Relaxed structures from a DFT study of Ti(OiPr)4 adsorbed on fluorinated wurtzite ZnO(10-10), with 11.9 F per nm²

They can include metastable forms and reference structures, such as a clean host or a free molecule. Learned potentials proposed many of the starting structures, and made any amorphous part.

A slab (C12F48H28O76TiZn96), relaxed in r2SCAN+rVV10 with the first 108 atoms held:
261
Lattice="13.9097 0 0 -5.8234 14.46 0 0 0 37" pbc="T T F"
F 13.657 0.016 5
F 5.731 2.426 5
F 11.716 4.836 5
F 3.79 7.246 5
F 9.775 9.656 5
F 1.849 12.066 5
F 2.727 1.533 5.566
F 8.711 3.943 5.566
F 0.785 6.353 5.566
F 6.77 8.763 5.566
F -1.156 11.173 5.566
F 4.829 13.583 5.566
Zn 1.245 0.408 6.164
Zn 7.229 2.818 6.164
Zn -0.696 5.228 6.164
Zn 5.288 7.638 6.164
Zn -2.637 10.048 6.164
Zn 3.347 12.458 6.164
Zn 4.421 1.987 6.353
Zn 10.405 4.397 6.353
Zn 2.48 6.807 6.353
Zn 8.464 9.217 6.353
Zn 0.539 11.627 6.353
Zn 6.523 14.037 6.353
O 8.132 1.248 6.753
O 0.207 3.658 6.753
O 6.191 6.068 6.753
O -1.734 8.478 6.753
O 4.25 10.888 6.753
O -3.675 13.298 6.753
F 5.126 0.111 6.923
F 11.11 2.521 6.923
F 3.185 4.931 6.923
F 9.169 7.341 6.923
F 1.244 9.751 6.923
F 7.228 12.161 6.923
Zn 7.046 0.009 7.645
O 13.606 0.582 7.563
Zn -0.88 2.418 7.645
O 5.681 2.992 7.563
Zn 5.105 4.829 7.645
O 11.665 5.402 7.563
Zn -2.821 7.239 7.645
O 3.74 7.812 7.563
Zn 3.163 9.649 7.645
O 9.724 10.222 7.563
Zn -4.762 12.059 7.645
O 1.798 12.632 7.563
Zn 9.713 1.339 7.679
Zn 1.788 3.749 7.679
Zn 7.772 6.159 7.679
Zn -0.153 8.569 7.679
Zn 5.831 10.979 7.679
Zn -2.094 13.389 7.679
F 2.922 2.118 7.988
F 8.906 4.528 7.988
F 0.981 6.938 7.988
F 6.965 9.348 7.988
F -0.961 11.758 7.988
F 5.024 14.168 7.988
Zn 13.888 0.024 9.412
Zn 5.962 2.434 9.412
Zn 11.947 4.844 9.412
Zn 4.021 7.254 9.412
Zn 10.005 9.664 9.412
Zn 2.08 12.074 9.412
O 6.696 0.603 9.505
O 12.681 3.013 9.505
O 4.755 5.423 9.505
O 10.739 7.833 9.505
O 2.814 10.243 9.505
O 8.798 12.653 9.505
O 9.691 1.833 9.573
O 1.766 4.242 9.573
O 7.75 6.652 9.573
O -0.175 9.062 9.573
O 5.809 11.473 9.573
O -2.116 13.883 9.573
Zn 3 1.22 9.766
Zn 8.985 3.63 9.766
Zn 1.059 6.04 9.766
Zn 7.043 8.45 9.766
Zn -0.882 10.86 9.766
Zn 5.102 13.27 9.766
Zn 8.406 0.615 10.447
Zn 11.454 1.827 10.44
Zn 0.481 3.025 10.447
Zn 3.529 4.237 10.44
Zn 6.465 5.435 10.447
Zn 9.513 6.647 10.44
Zn -1.46 7.845 10.447
Zn 1.588 9.057 10.44
Zn 4.524 10.255 10.447
Zn 7.572 11.467 10.44
Zn -3.401 12.665 10.447
Zn -0.353 13.877 10.44
O 12.227 0.025 10.519
O 1.209 1.193 10.48
O 4.302 2.435 10.519
O 7.193 3.603 10.48
O 10.286 4.845 10.519
O -0.732 6.013 10.48
O 2.361 7.255 10.519
O 5.252 8.423 10.48
O 8.345 9.665 10.519
O -2.673 10.833 10.48
O 0.42 12.075 10.519
O 3.311 13.243 10.48
Zn 1.448 0.596 12.349
O 11.258 2.409 12.325
O 0.252 3.598 12.343
O 3.34 4.826 12.317
Zn -0.496 5.425 12.349
O 6.231 5.996 12.345
O 9.321 7.228 12.316
Zn 5.482 7.819 12.343
O -1.709 8.406 12.34
O 1.386 9.67 12.301
Zn -2.465 10.232 12.337
O 4.281 10.836 12.329
O 7.357 12.065 12.307
Zn 3.554 12.67 12.337
O -3.682 13.215 12.305
O -0.602 14.453 12.3
O 8.142 1.16 12.376
Zn 4.539 1.832 12.382
Zn 7.409 3.001 12.35
Zn 10.528 4.236 12.371
Zn 2.594 6.638 12.374
Zn 8.576 9.046 12.372
Zn 0.649 11.495 12.383
Zn 6.64 13.892 12.378
Zn 0.088 8.452 13.044
Zn 6.074 10.835 13.047
Zn 9.933 1.229 13.101
Zn 2.046 3.602 13.076
Zn 8.023 6.007 13.067
Zn -1.888 13.247 13.067
O 2.753 1.801 13.227
O 8.743 4.202 13.214
O 0.805 6.65 13.211
O 6.789 9.035 13.21
O -1.151 11.442 13.178
O 4.849 13.883 13.237
O -0.235 0.603 13.34
O 5.743 3.012 13.341
O -2.178 5.416 13.337
O 3.796 7.838 13.317
O 9.772 10.231 13.338
O 1.883 12.684 13.316
Zn -0.974 2.426 13.409
Zn 5.002 4.826 13.428
Zn 10.981 7.241 13.417
Zn 3.051 9.66 13.378
Zn 9.028 12.063 13.399
Zn 6.858 0.004 13.461
F 1.936 4.53 14.846
F 7.915 6.915 14.848
F -0.021 9.291 14.849
F -2.522 13.828 14.834
F 9.927 2.076 14.937
F 5.918 11.629 14.86
Zn 2.838 1.283 15.124
Zn 8.771 3.709 15.107
Zn 0.835 6.2 15.11
Zn 6.812 8.589 15.11
Zn -1.144 10.969 15.07
Zn 2.243 12.09 15.143
Zn 4.915 13.368 15.092
Zn 0.171 0.006 15.186
O 6.185 0.466 15.193
Zn 6.09 2.333 15.218
Zn -1.817 4.84 15.193
Zn 4.147 7.31 15.186
Zn -3.776 9.654 15.193
O 2.786 10.227 15.218
O 8.729 12.603 15.243
O -1.202 3.011 15.261
O 4.721 5.47 15.255
O 10.711 7.809 15.265
F 0.314 12.138 15.642
F 4.11 2.606 15.838
F 12.14 0.06 15.896
F 10.155 4.909 15.89
F 2.225 7.375 15.91
F 8.224 9.717 15.93
O 7.155 3.673 15.984
O 1.24 1.264 16.067
O -0.729 6.09 16.07
O 5.239 8.555 16.064
O -2.665 10.868 16.089
O 3.468 13.056 16.204
Zn 3.479 4.446 16.448
Zn 1.54 9.282 16.447
Zn 11.536 1.964 16.459
Zn 9.473 6.794 16.464
Zn 7.59 11.619 16.509
Zn -3.488 12.544 16.535
Zn 0.383 2.856 16.633
Zn 6.289 5.262 16.572
Zn -1.624 7.674 16.633
Zn 4.371 10.188 16.554
Zn -0.149 13.875 16.732
F 1.816 4.002 17.302
F 7.8 6.299 17.274
F -0.104 8.746 17.295
F 5.921 11.155 17.325
F -1.992 13.597 17.281
F 10.038 1.347 17.475
H 7.04 2.077 17.646
Zn 3.09 14.239 17.627
F 12.825 2.448 17.84
F 4.83 4.847 17.806
F 10.797 7.249 17.82
F 2.865 9.853 17.787
F 8.951 12.145 17.797
H 4.648 1.385 17.973
O 6.989 0.071 18.135
F 0.303 12.155 18.134
H 5.511 13.382 18.304
C 6.752 1.476 18.516
C 5.283 1.683 18.813
H 5.092 2.742 18.997
O 3.103 13.316 19.395
C 5.5 13.454 19.395
H 8.694 1.744 19.456
H -0.635 9.809 19.591
Ti 1.265 12.789 19.582
H 11.315 0.048 19.683
H 4.986 1.102 19.685
C 7.634 1.879 19.682
H 1.805 9.339 19.703
H 4.32 11.675 19.666
H 6.426 12.999 19.751
H 7.478 2.941 19.884
C 4.299 12.729 19.967
H -1.808 12.104 20.238
O 1.446 11.222 20.355
H -2.381 13.761 20.448
C -0.18 9.471 20.522
C 1.297 9.817 20.546
H 7.379 1.314 20.579
H -0.309 8.389 20.587
O 0.277 13.661 20.79
C -1.992 12.887 20.975
H -0.695 9.934 21.367
C 4.225 12.845 21.476
H -2.757 12.532 21.668
C -0.72 13.241 21.724
C 1.98 9.431 21.843
H 3.036 9.702 21.82
H 4.186 13.896 21.77
H 3.342 12.336 21.864
H 5.108 12.391 21.931
H 1.906 8.353 21.996
H 4.525 0.791 22.237
H -0.33 12.347 22.232
H 1.506 9.935 22.689
C -0.921 14.355 22.734
H 5.841 0.141 23.23
H -1.646 14.051 23.491

A slab (C12F48H28O76TiZn96), relaxed in r2SCAN+rVV10 with the first 108 atoms held:
261
Lattice="13.9097 0 0 -5.8234 14.46 0 0 0 37" pbc="T T F"
F 13.657 0.016 5
F 5.731 2.426 5
F 11.716 4.836 5
F 3.79 7.246 5
F 9.775 9.656 5
F 1.849 12.066 5
F 2.727 1.533 5.566
F 8.711 3.943 5.566
F 0.785 6.353 5.566
F 6.77 8.763 5.566
F -1.156 11.173 5.566
F 4.829 13.583 5.566
Zn 1.245 0.408 6.164
Zn 7.229 2.818 6.164
Zn -0.696 5.228 6.164
Zn 5.288 7.638 6.164
Zn -2.637 10.048 6.164
Zn 3.347 12.458 6.164
Zn 4.421 1.987 6.353
Zn 10.405 4.397 6.353
Zn 2.48 6.807 6.353
Zn 8.464 9.217 6.353
Zn 0.539 11.627 6.353
Zn 6.523 14.037 6.353
O 8.132 1.248 6.753
O 0.207 3.658 6.753
O 6.191 6.068 6.753
O -1.734 8.478 6.753
O 4.25 10.888 6.753
O -3.675 13.298 6.753
F 5.126 0.111 6.923
F 11.11 2.521 6.923
F 3.185 4.931 6.923
F 9.169 7.341 6.923
F 1.244 9.751 6.923
F 7.228 12.161 6.923
Zn 7.046 0.009 7.645
O 13.606 0.582 7.563
Zn -0.88 2.418 7.645
O 5.681 2.992 7.563
Zn 5.105 4.829 7.645
O 11.665 5.402 7.563
Zn -2.821 7.239 7.645
O 3.74 7.812 7.563
Zn 3.163 9.649 7.645
O 9.724 10.222 7.563
Zn -4.762 12.059 7.645
O 1.798 12.632 7.563
Zn 9.713 1.339 7.679
Zn 1.788 3.749 7.679
Zn 7.772 6.159 7.679
Zn -0.153 8.569 7.679
Zn 5.831 10.979 7.679
Zn -2.094 13.389 7.679
F 2.922 2.118 7.988
F 8.906 4.528 7.988
F 0.981 6.938 7.988
F 6.965 9.348 7.988
F -0.961 11.758 7.988
F 5.024 14.168 7.988
Zn 13.888 0.024 9.412
Zn 5.962 2.434 9.412
Zn 11.947 4.844 9.412
Zn 4.021 7.254 9.412
Zn 10.005 9.664 9.412
Zn 2.08 12.074 9.412
O 6.696 0.603 9.505
O 12.681 3.013 9.505
O 4.755 5.423 9.505
O 10.739 7.833 9.505
O 2.814 10.243 9.505
O 8.798 12.653 9.505
O 9.691 1.833 9.573
O 1.766 4.242 9.573
O 7.75 6.652 9.573
O -0.175 9.062 9.573
O 5.809 11.473 9.573
O -2.116 13.883 9.573
Zn 3 1.22 9.766
Zn 8.985 3.63 9.766
Zn 1.059 6.04 9.766
Zn 7.043 8.45 9.766
Zn -0.882 10.86 9.766
Zn 5.102 13.27 9.766
Zn 8.406 0.615 10.447
Zn 11.454 1.827 10.44
Zn 0.481 3.025 10.447
Zn 3.529 4.237 10.44
Zn 6.465 5.435 10.447
Zn 9.513 6.647 10.44
Zn -1.46 7.845 10.447
Zn 1.588 9.057 10.44
Zn 4.524 10.255 10.447
Zn 7.572 11.467 10.44
Zn -3.401 12.665 10.447
Zn -0.353 13.877 10.44
O 12.227 0.025 10.519
O 1.209 1.193 10.48
O 4.302 2.435 10.519
O 7.193 3.603 10.48
O 10.286 4.845 10.519
O -0.732 6.013 10.48
O 2.361 7.255 10.519
O 5.252 8.423 10.48
O 8.345 9.665 10.519
O -2.673 10.833 10.48
O 0.42 12.075 10.519
O 3.311 13.243 10.48
O 5.259 0.027 12.298
Zn 1.436 0.619 12.346
O 8.142 1.169 12.315
O 11.195 2.412 12.286
Zn 7.437 3.006 12.344
O 3.323 4.812 12.329
O 6.229 6.001 12.343
O 9.327 7.234 12.312
Zn 5.48 7.83 12.35
O -1.687 8.407 12.34
O 1.4 9.634 12.316
Zn -2.435 10.226 12.345
O 4.266 10.817 12.328
O 7.341 12.079 12.29
Zn 3.536 12.652 12.342
O -3.661 13.247 12.336
Zn 4.525 1.846 12.383
O 0.234 3.593 12.366
Zn 10.532 4.262 12.386
Zn -0.519 5.438 12.356
Zn 2.591 6.645 12.374
Zn 8.577 9.043 12.375
Zn 0.666 11.452 12.372
Zn 6.636 13.907 12.381
Zn 6.065 10.843 13.038
Zn -1.848 13.228 13.001
Zn 9.922 1.212 13.094
Zn 2.012 3.639 13.135
Zn 8.026 6.015 13.058
Zn 0.091 8.444 13.094
O 8.741 4.216 13.223
O 0.81 6.63 13.23
O 6.789 9.046 13.21
O -1.125 11.443 13.191
O 4.849 13.868 13.208
O 2.73 1.819 13.278
O 5.753 3.009 13.33
O -2.19 5.462 13.34
O 3.803 7.814 13.341
O -4.121 10.231 13.309
O 1.859 12.645 13.335
Zn 6.926 0.008 13.392
O -0.233 0.645 13.361
Zn 12.854 2.446 13.392
Zn 5.006 4.831 13.412
Zn 10.976 7.281 13.441
Zn 3.062 9.644 13.416
Zn 9.018 12.032 13.357
F 7.941 6.939 14.826
F -1.835 13.989 14.825
F 9.374 1.835 14.892
F -0.064 9.38 14.856
F 5.794 11.557 14.858
F 1.974 4.503 14.964
Zn 2.89 1.187 15.09
O 12.142 2.952 15.084
Zn 8.817 3.762 15.124
Zn 0.824 6.146 15.124
Zn 6.809 8.593 15.111
Zn -1.138 11.097 15.124
Zn 4.872 13.316 15.074
Zn -5.734 14.402 15.143
O 6.717 0.566 15.241
Zn 6.2 2.415 15.168
Zn -1.845 4.813 15.226
Zn 4.14 7.213 15.201
Zn -3.77 9.811 15.223
Zn 2.229 12.065 15.192
O 8.594 12.522 15.162
O 4.737 5.376 15.268
O 10.703 7.952 15.26
O 2.776 10.214 15.256
F 4.266 2.38 15.842
F 10.095 5.057 15.878
F 2.208 7.343 15.895
F 0.336 12.131 15.948
F 6.302 14.439 15.856
O -0.777 6.112 16.03
F 8.225 9.695 15.965
O -2.76 11.187 15.993
O 7.225 3.694 16.068
O 5.243 8.46 16.064
O 3.348 13.268 16.097
O 1.6 0.451 16.238
Zn 3.581 4.25 16.44
Zn 9.422 6.923 16.437
Zn 8.387 0.499 16.521
Zn 11.585 1.88 16.509
Zn 1.524 9.236 16.464
Zn 7.541 11.605 16.515
Zn -3.601 12.849 16.526
Zn -0.233 14.061 16.534
Zn 6.316 5.259 16.646
Zn -1.658 7.706 16.582
Zn 4.362 10.059 16.614
F 9.931 1.478 17.34
F 2.165 3.292 17.324
F 7.748 6.431 17.271
F -0.152 8.754 17.279
F 5.887 11.101 17.323
F -1.884 13.667 17.35
F 13.168 1.834 17.627
Zn 1.198 1.645 17.699
F 6.956 0.143 17.814
F 4.835 4.789 17.823
F 10.763 7.321 17.799
F 2.863 9.673 17.807
F 8.845 12.325 17.779
H -0.496 4.506 18.087
H 6.466 14.082 18.484
H 11.027 5.057 18.571
H 11.333 3.311 18.775
H 4.896 13.318 18.791
H -3.415 13.916 19.015
C -0.855 4.577 19.122
H -1.013 6.726 19.137
C 11.561 4.309 19.159
C 5.784 13.741 19.265
O 1.305 1.101 19.543
H 3.937 1.336 19.541
H 10.657 1.176 19.589
H 0.582 6.111 19.613
C -0.492 5.938 19.683
H 6.28 12.952 19.834
C 2.248 0.05 19.917
O -0.167 3.58 19.862
C 11.218 0.437 20.169
H 11.191 4.359 20.187
C 3.549 0.696 20.335
H -1.525 14.39 20.543
O 12.394 1.089 20.642
Ti -0.001 1.992 20.635
H -5.14 13.211 20.619
H -0.79 6.002 20.733
C -4.197 13.627 20.976
H 3.643 13.985 21.012
H 3.402 1.302 21.233
H -3.524 12.798 21.2
C 4.565 14.455 21.358
H -4.367 14.187 21.899
H 10.127 0.847 21.987
H 5.12 13.731 21.959
O 0.633 2.17 22.296
H 12.192 1.903 23.588
H 13.136 0.414 23.7
C 0.409 2.222 23.693
H -0.519 4.163 23.661
H 1.243 4.207 23.827
C 13.067 1.443 24.053
C 0.34 3.675 24.127
H 1.28 1.745 24.163
H 12.921 1.433 25.134
H 0.234 3.748 25.211

The free adsorbate (C12H28O4Ti), relaxed in r2SCAN+rVV10:
45
C12H28O4Ti
Ti 0.002 -0.004 -0.321
C -2.642 1.899 -1.405
C -1.252 2.208 -1.941
C -0.676 3.48 -1.34
O -0.376 1.127 -1.688
H -2.61 1.81 -0.315
H -3.345 2.693 -1.663
H -3.009 0.959 -1.818
H -1.309 2.319 -3.032
H -0.6 3.373 -0.255
H 0.321 3.67 -1.739
H -1.312 4.338 -1.564
C -1.648 -0.109 2.799
C -0.671 1.022 2.522
C 0.486 1.039 3.507
O -0.154 0.92 1.213
H -2.448 -0.119 2.058
H -1.13 -1.07 2.752
H -2.089 0.002 3.792
H -1.206 1.98 2.582
H 1.177 1.848 3.269
H 0.123 1.179 4.527
H 1.029 0.093 3.457
C 3.269 1.213 -0.319
C 3.037 -0.282 -0.172
C 3.956 -1.099 -1.063
O 1.697 -0.595 -0.497
H 4.295 1.475 -0.055
H 3.084 1.518 -1.352
H 2.591 1.77 0.332
H 3.204 -0.569 0.876
H 3.801 -0.825 -2.108
H 3.747 -2.164 -0.951
H 5.001 -0.92 -0.805
C -0.192 -3.586 -0.403
C -1.463 -2.754 -0.392
C -2.311 -2.977 -1.634
O -1.151 -1.383 -0.288
H -0.43 -4.65 -0.444
H 0.4 -3.394 0.493
H 0.416 -3.328 -1.272
H -2.057 -3.015 0.496
H -2.616 -4.022 -1.71
H -3.204 -2.354 -1.602
H -1.738 -2.715 -2.526
